Relaxed structures: amorphous C90Si10 at 3.299 g/cm³

A learned potential made each cell by melting and quenching, and DFT then relaxed it at 0 K.

A cell of the glass, at a fixed density (C90Si10), relaxed in r2SCAN+rVV10:
100
Lattice="8.8172 0 0 0 8.8172 0 0 0 8.8172" pbc="T T T"
C 4.936 3.158 0.1
C 6.403 0.727 0.172
C 0.246 2.33 0.189
C 3.393 2.74 0.187
Si 1.153 7.309 0.276
C 7.734 4.341 0.393
C 6.388 5.08 0.521
C 7.589 2.758 0.62
C 7.764 7.087 0.579
Si 1.09 0.667 0.77
C 2.676 5.118 0.971
C 2.58 3.543 1.103
C 5.268 4.287 1.075
C 5.021 6.858 1.108
C 1.003 3.212 1.195
C 7.359 0.568 1.357
Si 4.786 0.919 1.401
C 6.54 6.293 1.38
C 0.103 4.467 1.462
C 4.159 5.474 1.504
C 8.019 8.184 1.515
C 1.378 5.387 1.855
C 7.365 1.957 2.03
C 1.337 6.91 2.109
C 4.847 8.007 2.061
C 3.222 1.592 2.445
C 5.894 2.134 2.424
C 5.635 3.638 2.408
C 1.685 1.197 2.457
C 0.977 2.509 2.537
C 3.138 3.106 2.475
C 0.042 7.558 2.6
C 8.212 4.102 2.869
C 4.06 5.321 3.048
C 6.485 5.882 3.01
C 8.374 2.572 3.064
C 4.325 3.815 3.122
C 6.761 4.415 3.213
C 1.636 4.765 3.221
C 1.955 3.301 3.351
C 2.128 6.986 3.435
C 4.908 7.651 3.389
C 3.822 1.216 3.735
C 2.73 5.659 3.694
C 5.124 6.197 3.657
C 8.667 6.36 3.73
C 1.353 0.61 3.846
C 5.26 1.764 3.757
C 0.297 4.926 3.809
C 0.319 8.415 3.836
Si 2.952 8.476 4.09
C 7.312 6.496 4.159
C 4.626 3.041 4.345
C 0.898 7.138 4.385
C 6.943 7.847 4.394
C 7.854 8.767 4.46
C 8.301 2.246 4.632
C 5.592 8.3 4.653
C 2.073 2.679 4.821
C 5.76 0.979 4.891
C 0.963 1.597 4.933
C 3.558 2.133 4.931
C 6.779 4.256 4.885
C 7.297 1.132 5.14
C 0.383 4.45 5.235
C 5.365 6.1 5.23
C 8.049 3.55 5.432
C 5.424 3.738 5.362
C 6.813 5.718 5.416
Si 2.864 5.241 5.462
C 1.709 3.825 5.677
C 4.641 4.978 5.811
C 5.096 7.46 5.802
C 4.704 1.493 5.995
Si 1.162 6.897 6.104
Si 3.316 7.742 6.352
C 5.415 2.775 6.53
Si 0.458 0.907 6.73
C 7.353 1.026 6.715
C 7.974 3.349 6.948
C 4.277 0.413 7.054
C 7.143 5.931 7.138
C 6.765 2.39 7.193
C 1.702 3.467 7.165
C 4.643 5.038 7.292
C 5.349 8.114 7.282
C 0.259 7.851 7.369
C 0.465 2.614 7.51
C 4.518 3.537 7.522
Si 1.061 5.12 7.518
C 3.062 2.968 7.588
C 6.698 8.695 7.626
C 8.061 4.726 7.713
C 3.677 6.278 7.768
C 7.644 7.419 7.823
C 5.867 5.703 7.963
Si 2.952 1.121 8.098
C 4.972 6.949 8.343
C 6.415 2.228 8.649
C 2.436 5.99 8.556

A cell of the glass, at a fixed density (C90Si10), relaxed in r2SCAN+rVV10:
100
Lattice="8.8172 0 0 0 8.8172 0 0 0 8.8172" pbc="T T T"
C 3.328 0.989 0.381
C 5.629 2.513 0.398
Si 6.896 3.931 0.5
C 1.747 3.388 0.638
Si 6.149 6.935 0.607
C 4.633 0.23 0.774
C 0.626 4.272 0.844
C 1.976 7.433 0.773
C 0.462 7.095 0.942
C 0.229 1.82 1.057
C 8.349 3.176 1.165
C 3.895 5.481 1.219
C 8.253 8.213 1.202
C 5.645 1.371 1.473
C 1.542 2.321 1.578
Si 4.528 3.829 1.556
C 2.703 1.478 1.671
C 4.758 6.588 1.862
C 4.178 8.095 1.936
C 8.517 0.702 1.958
C 7.153 7.491 2.043
C 1.017 4.974 2.146
C 2.645 7.87 2.051
C 7.037 4.784 2.297
C 0.339 6.294 2.274
C 3.618 2.453 2.414
C 7.133 1.025 2.469
C 2.194 0.377 2.612
C 7.918 3.548 2.576
C 4.864 1.716 2.699
C 7.703 6.179 2.701
Si 2.807 5.305 2.755
C 5.664 4.549 2.911
C 4.448 0.316 3.128
C 0.697 0.537 3.086
C 1.333 2.784 3.1
C 5.154 5.906 3.126
C 0.514 4.022 3.166
C 6.806 8.513 3.233
C 7.181 2.303 3.283
C 2.49 6.983 3.303
C 1.006 6.925 3.55
C 2.794 2.777 3.653
C 3.135 0.366 3.801
C 5.752 2.339 3.805
C 0.591 1.763 3.977
C 0.443 8.256 4.022
C 5.498 8.746 4.071
C 5.637 3.786 4.252
C 7.78 6.49 4.303
C 7.797 8.019 4.296
C 3.093 4.083 4.381
C 5.422 6.395 4.361
C 3.195 7.761 4.405
C 8.005 2.226 4.516
C 0.578 4.549 4.595
C 2.852 1.591 4.652
C 0.436 6.084 4.722
C 4.743 7.585 4.788
C 5.681 1.263 4.912
C 4.413 4.101 5.055
C 1.433 1.436 5.157
C 8.199 3.636 5.184
C 6.779 4.357 5.242
C 2.006 4.457 5.221
C 6.668 5.949 5.173
C 1.149 8.742 5.333
C 2.322 7.837 5.611
C 6.985 1.518 5.66
Si 4.035 1.333 6.038
C 1.441 6.61 6.07
Si 7.447 8.521 6.078
C 4.705 4.536 6.336
C 0.992 2.188 6.423
C 2.304 5.364 6.385
C 0.019 3.307 6.491
C 6.204 4.03 6.6
C 6.648 6.834 6.558
C 0.357 8.624 6.601
Si 4.775 7.396 6.732
C 3.191 8.472 6.692
C 6.542 2.481 6.786
C 3.871 5.678 6.838
C 0.658 1.135 7.315
C 0.81 7.298 7.272
C 8.49 4.219 7.432
C 7.1 4.697 7.648
C 1.934 4.86 7.792
C 7.187 6.22 7.896
C 6.293 1.866 7.953
Si 3.798 2.352 8.077
C 6.619 0.427 8.226
Si 2.163 8.623 8.213
C 0.539 4.987 8.314
C 0.008 6.451 8.305
C 2.482 3.594 8.353
C 5.449 8.352 8.515
C 0.14 1.1 8.588
Si 2.988 6.071 8.634
C 7.859 0.159 8.776

A cell of the glass, at a fixed density (C90Si10), relaxed in r2SCAN+rVV10:
100
Lattice="8.8172 0 0 0 8.8172 0 0 0 8.8172" pbc="T T T"
C 6.683 4.958 0.014
C 6.853 3.421 0.213
C 4.264 5.351 0.219
C 7.105 0.758 0.283
Si 2.64 0.156 0.396
C 3.543 3.971 0.384
Si 0.769 6.927 0.527
C 0.868 8.796 0.501
C 5.761 0.964 0.616
C 5.618 2.598 0.807
C 8.116 2.963 0.916
C 6.399 5.88 1.202
C 2.438 6.514 1.22
C 4.611 7.645 1.185
C 0.559 3.702 1.307
C 4.949 6.16 1.361
C 7.702 0.376 1.501
C 1.335 2.361 1.553
C 7.182 6.871 1.655
C 3.191 7.834 1.686
C 5.453 8.758 1.798
C 0.294 0.142 1.941
Si 2.839 3.276 1.933
C 7.84 1.938 2.036
C 8.572 6.694 2.031
C 5.549 2.925 2.223
C 6.796 8.228 2.159
C 0.445 1.548 2.498
C 2.778 5.782 2.56
C 0.595 4.346 2.728
C 4.422 5.79 2.7
C 6.751 2.338 2.978
C 4.209 2.707 2.964
C 2.105 4.521 3.026
C 8.656 5.585 2.952
C 0.08 7.867 2.984
C 4.917 0.461 3.123
C 3.81 1.386 3.204
Si 5.416 4.44 3.167
C 3.031 7.965 3.271
C 7.392 8.142 3.563
C 2.486 6.705 3.673
C 5.194 6.703 3.745
C 5.952 1.274 3.862
C 0.785 1.851 3.95
C 0.205 3.384 3.912
C 4.46 8.067 3.894
Si 2.398 0.747 4.067
C 7.467 3.235 4.073
C 7.802 5.724 4.14
C 6.758 6.852 4.126
C 6.829 4.592 4.242
C 6.999 0.47 4.336
C 4.5 3.368 4.357
C 2.17 4.584 4.551
C 2.304 6.043 4.802
C 5.474 2.312 5
C 0.774 4.191 5.083
C 3.427 4.003 5.192
C 5.742 6.466 5.194
C 0.204 1.281 5.327
C 6.986 2.598 5.335
C 7.548 1.169 5.45
C 8.661 5.397 5.506
C 6.184 5.072 5.691
Si 4.724 7.889 5.783
C 0.857 0.081 5.881
C 2.294 0.177 5.968
C 2.165 6.422 6.202
C 4.876 1.887 6.288
Si 0.457 2.882 6.287
C 3.75 4.6 6.401
C 7.505 4.891 6.417
C 0.106 7.808 6.355
C 7.536 3.367 6.546
C 0.655 6.431 6.494
C 2.992 7.711 6.503
C 7.042 0.525 6.743
C 5.472 0.575 6.784
Si 3.001 1.741 6.809
C 5.157 4.468 6.803
C 7.643 7.994 6.856
C 2.748 5.382 7.143
C 5.299 2.98 7.312
C 7.001 6.972 7.548
C 1.573 2.66 7.575
C 6.792 2.787 7.685
C 7.665 5.605 7.775
C 5.652 6.868 7.842
C 7.515 1.399 7.889
C 0.355 5.803 7.914
C 3.266 7.626 8.014
C 5.393 5.357 8.063
C 4.963 0.492 8.232
Si 1.674 4.327 8.372
C 3.749 1.393 8.457
C 3.137 6.188 8.509
C 4.689 7.859 8.464
Si 0.475 1.736 8.704
C 4.421 2.802 8.673

A cell of the glass, at a fixed density (C90Si10), relaxed in r2SCAN+rVV10:
100
Lattice="8.8172 0 0 0 8.8172 0 0 0 8.8172" pbc="T T T"
C 5.694 4.813 0.089
C 4.248 4.287 0.212
C 1.295 5.161 0.167
C 0.72 2.802 0.265
C 4.45 2.761 0.431
C 1.436 0.341 0.599
C 8.162 3.145 0.782
C 4.157 0.008 1.102
C 7.95 4.579 1.093
C 3.209 2.267 1.239
C 7.499 0.73 1.333
C 2.839 0.703 1.358
C 1.827 2.99 1.383
C 1.999 4.508 1.401
C 3.538 4.82 1.398
C 6.458 4.99 1.37
C 8.586 7.317 1.41
Si 3.603 6.788 1.534
C 7.339 2.255 1.636
C 0.145 8.793 1.611
C 5.823 2.738 1.73
Si 6.205 6.834 2.033
C 6.514 8.735 2.23
C 5.044 0.397 2.314
C 8.579 4.98 2.447
C 5.71 4.151 2.483
C 8.478 6.472 2.507
C 3.784 2.624 2.599
C 5.089 1.922 2.672
C 4.122 4.247 2.653
C 1.345 4.95 2.674
C 2.833 0.464 2.911
C 1.533 2.602 2.91
C 2.288 6.109 3.05
C 0.464 0.323 3.074
C 7.815 2.409 3.071
C 0.34 1.815 3.342
C 2.774 1.911 3.367
C 4.167 8.74 3.523
C 7.9 3.897 3.592
C 1.746 8.62 3.618
C 7.012 0.071 3.662
C 1.467 3.893 3.762
C 3.429 5.174 3.764
C 0.029 6.952 3.843
C 6.092 6.718 3.914
C 1.61 7.124 3.937
C 6.407 4.243 3.976
C 7.006 1.497 4.089
C 5.574 1.916 4.115
C 8.422 8.372 4.057
Si 4.245 6.751 4.445
C 6.455 7.917 4.539
C 0.246 3.687 4.646
C 4.476 0.98 4.656
C 3.162 1.73 4.748
C 2.599 4.234 4.748
C 6.366 5.55 4.823
C 0.335 2.182 4.867
C 5.795 3.161 4.963
Si 1.618 0.799 5.312
C 7.768 1.832 5.419
Si 8.151 6.076 5.351
C 3.249 2.985 5.474
C 0.019 8.617 5.543
C 0.366 4.659 5.846
Si 2.035 6.759 5.845
C 5.225 5.75 5.926
C 4.861 0.719 6.047
C 6.974 2.958 5.951
C 4.658 3.248 5.973
C 1.866 4.885 5.96
C 7.925 0.645 6.342
C 0.197 7.373 6.363
Si 6.331 8.457 6.364
C 2.481 2.71 6.747
C 4.858 1.972 6.819
C 4.809 4.518 6.767
C 5.446 6.879 6.815
Si 3.957 8.242 7.03
C 2.257 0.172 7.11
C 7.25 3.773 7.062
C 2.272 4.03 7.223
C 8.63 4.392 7.33
C 1.983 1.573 7.368
C 6.053 4.355 7.639
C 3.596 4.716 7.732
C 8.432 0.625 7.805
C 0.157 7.819 7.808
C 1.096 3.96 8.114
C 4.705 1.809 8.167
C 1.59 8.147 8.219
Si 2.576 6.392 8.327
C 6.149 8.796 8.258
C 0.892 1.457 8.434
Si 6.22 6.858 8.456
C 4.723 0.332 8.589
C 7.284 0.579 8.726
C 8.62 5.428 8.755
C 8.222 6.88 8.811

A cell of the glass, at a fixed density (C90Si10), relaxed in r2SCAN+rVV10:
100
Lattice="8.8172 0 0 0 8.8172 0 0 0 8.8172" pbc="T T T"
C 7.412 5.845 0.049
C 0.503 0.817 0.318
C 0.758 4.813 0.559
C 1.781 1.569 0.672
C 2.658 6.319 0.693
C 0.376 7.301 0.683
C 6.639 8.251 0.735
C 4.342 0.197 0.884
C 2.81 0.317 0.885
C 6.504 1.994 0.892
C 4.965 5.627 0.997
C 4.365 2.96 1.098
Si 8.654 3.408 1.381
C 7.294 5.213 1.433
C 3.683 5.83 1.475
C 1.484 6.705 1.539
C 8.035 8.067 1.479
C 8.591 0.656 1.621
C 3.213 3.432 1.578
C 5.369 8.348 1.564
C 5.347 2.258 1.752
C 5.955 5.202 1.829
C 7.627 1.852 1.864
C 1.377 2.25 2.03
C 0.825 5.42 1.982
C 2.212 0.064 2.3
C 8.209 5.79 2.493
C 0.936 0.883 2.569
C 2.576 2.87 2.701
C 1.859 7.515 2.715
C 8.014 7.309 2.765
C 3.436 5.647 2.935
C 5.507 8.01 2.919
C 5.636 2.132 3.148
C 3.286 0.528 3.225
C 7.015 2.017 3.217
C 5.71 4.867 3.158
Si 1.907 4.581 3.251
C 3.102 6.993 3.479
C 6.693 7.603 3.494
C 0.562 7.635 3.557
C 4.197 8.211 3.593
C 3.218 1.881 3.737
C 4.467 4.96 3.68
C 7.96 5.236 3.837
C 0.551 0.276 3.875
C 6.757 4.673 4.07
C 4.673 2.236 4.246
C 7.803 2.166 4.433
Si 0.579 3.186 4.42
C 0.771 6.745 4.711
C 8.392 0.836 4.8
C 1.934 2.002 4.828
C 8.682 5.79 4.94
C 6.811 7.649 4.936
C 3.064 7.029 4.977
C 3.941 8.135 5.047
C 1.115 0.752 5.161
Si 4.596 3.953 5.174
C 6.509 4.194 5.431
C 7.514 8.68 5.459
C 7.296 2.932 5.647
C 1.803 7.12 5.716
Si 5.028 1.617 6.026
Si 4.413 6.114 5.983
C 6.232 6.735 5.993
Si 2.685 3.226 6.081
C 1.433 8.551 6.222
C 4.096 0.044 6.256
C 8.369 5.532 6.344
C 6.879 5.386 6.419
Si 0.358 3.912 6.556
C 6.701 2.18 6.777
C 7.612 8.572 6.911
C 2.613 0.317 7.039
C 2.044 4.737 6.955
C 1.803 6.239 6.984
C 6.408 7.66 7.205
C 0.234 8.019 7.204
C 0.321 6.453 7.279
C 2.802 1.803 7.352
C 4.926 8.238 7.382
C 7.351 1.085 7.604
C 0.554 2.594 7.745
C 4.257 6.846 7.685
C 4.241 1.896 7.762
C 6.501 5.108 7.878
C 8.607 1.591 8.146
Si 6.212 3.328 8.209
C 2.812 6.917 8.156
C 1.914 2.443 8.339
C 4.931 0.612 8.403
C 2.366 8.356 8.377
C 4.446 3.211 8.468
C 5.33 6.108 8.495
C 0.859 8.324 8.547
C 6.519 7.064 8.6
C 0.025 6.034 8.681
C 6.411 0.794 8.784
Si 2.489 4.157 8.755

A cell of the glass, at a fixed density (C90Si10), relaxed in r2SCAN+rVV10:
100
Lattice="8.8172 0 0 0 8.8172 0 0 0 8.8172" pbc="T T T"
C 6.235 3.174 0.055
C 8.365 7.248 0.25
C 2.199 6.127 0.448
C 8.349 4.019 0.545
C 4.848 7.467 0.726
C 2.821 3.197 0.925
Si 1.415 4.483 0.947
C 6.106 6.54 0.948
C 6.612 0.263 0.951
C 0.817 6.985 1.043
C 8.568 1.869 1.149
C 1.522 8.256 1.055
C 7.248 7.612 1.156
C 4.407 5.051 1.264
C 3.5 6.402 1.3
C 4.345 1.137 1.434
C 6.26 2.793 1.479
C 5.245 8.736 1.587
C 7.231 1.488 1.747
C 2.207 2.032 1.657
C 0.868 1.801 1.882
C 3.895 3.742 1.877
C 4.927 2.479 2.046
C 5.76 5.381 1.953
C 2.452 8.434 2.066
C 3.082 0.962 2.207
C 6.664 4.031 2.212
C 0.194 6.623 2.49
C 2.95 7.113 2.534
C 7.713 7.468 2.608
C 1.378 4.505 2.829
C 5.441 8.435 3.087
C 7.372 1.104 3.241
C 0.383 5.427 3.269
C 5.575 5.903 3.318
C 6.453 7.201 3.408
Si 1.182 8.002 3.415
C 5.305 2.348 3.544
Si 1.143 2.709 3.502
C 8.195 8.688 3.498
C 6.476 3.64 3.643
Si 3.188 4.135 3.625
Si 4.24 7.125 3.683
C 5.931 0.878 3.834
Si 2.946 1.37 4.108
Si 7.887 2.587 4.205
C 4.203 2.725 4.438
C 6.074 4.904 4.38
C 8.606 5.256 4.557
C 6.88 7.162 4.835
C 7.272 5.713 5.019
C 7.983 8.221 4.97
C 5.861 0.414 5.357
C 0.444 4.326 5.356
C 4.297 7.028 5.475
Si 1.318 7.748 5.631
Si 2.386 4.816 5.717
C 5.696 7.686 5.663
C 3.454 0.505 5.761
C 7.272 0.454 5.892
C 7.737 1.891 5.911
C 4.437 2.534 5.914
C 5.472 4.767 5.863
C 3.261 7.92 6.064
C 4.779 1.076 6.212
C 4.321 5.672 6.183
C 1.109 0.669 6.422
C 6.785 5.288 6.368
C 0.246 1.857 6.471
C 5.391 3.39 6.575
C 2.48 1.103 6.727
C 6.859 2.829 6.76
C 0.062 4.235 6.82
C 1.62 6.181 6.8
Si 2.684 2.896 6.939
C 7.447 4.166 7.055
C 6.048 7.58 7.131
C 0.422 5.598 7.321
C 7.118 8.665 7.31
C 0.656 2.908 7.412
C 6.742 6.302 7.417
C 3.896 5.642 7.527
C 3.388 7.87 7.581
C 0.701 8.795 7.663
C 5.052 0.714 7.83
C 8.198 6.524 7.765
C 8.363 8.034 7.808
C 2.689 6.488 7.867
C 4.841 7.989 8.024
C 2.849 0.46 8.085
C 7.03 2.21 8.122
C 4.962 3.541 8.16
C 6.505 0.813 8.278
C 3.665 2.776 8.493
C 4.77 4.982 8.543
C 7.122 4.386 8.595
C 6.212 5.615 8.591
C 1.571 0.14 8.68
C 3.985 1.302 8.71
C 8.459 2.576 8.674
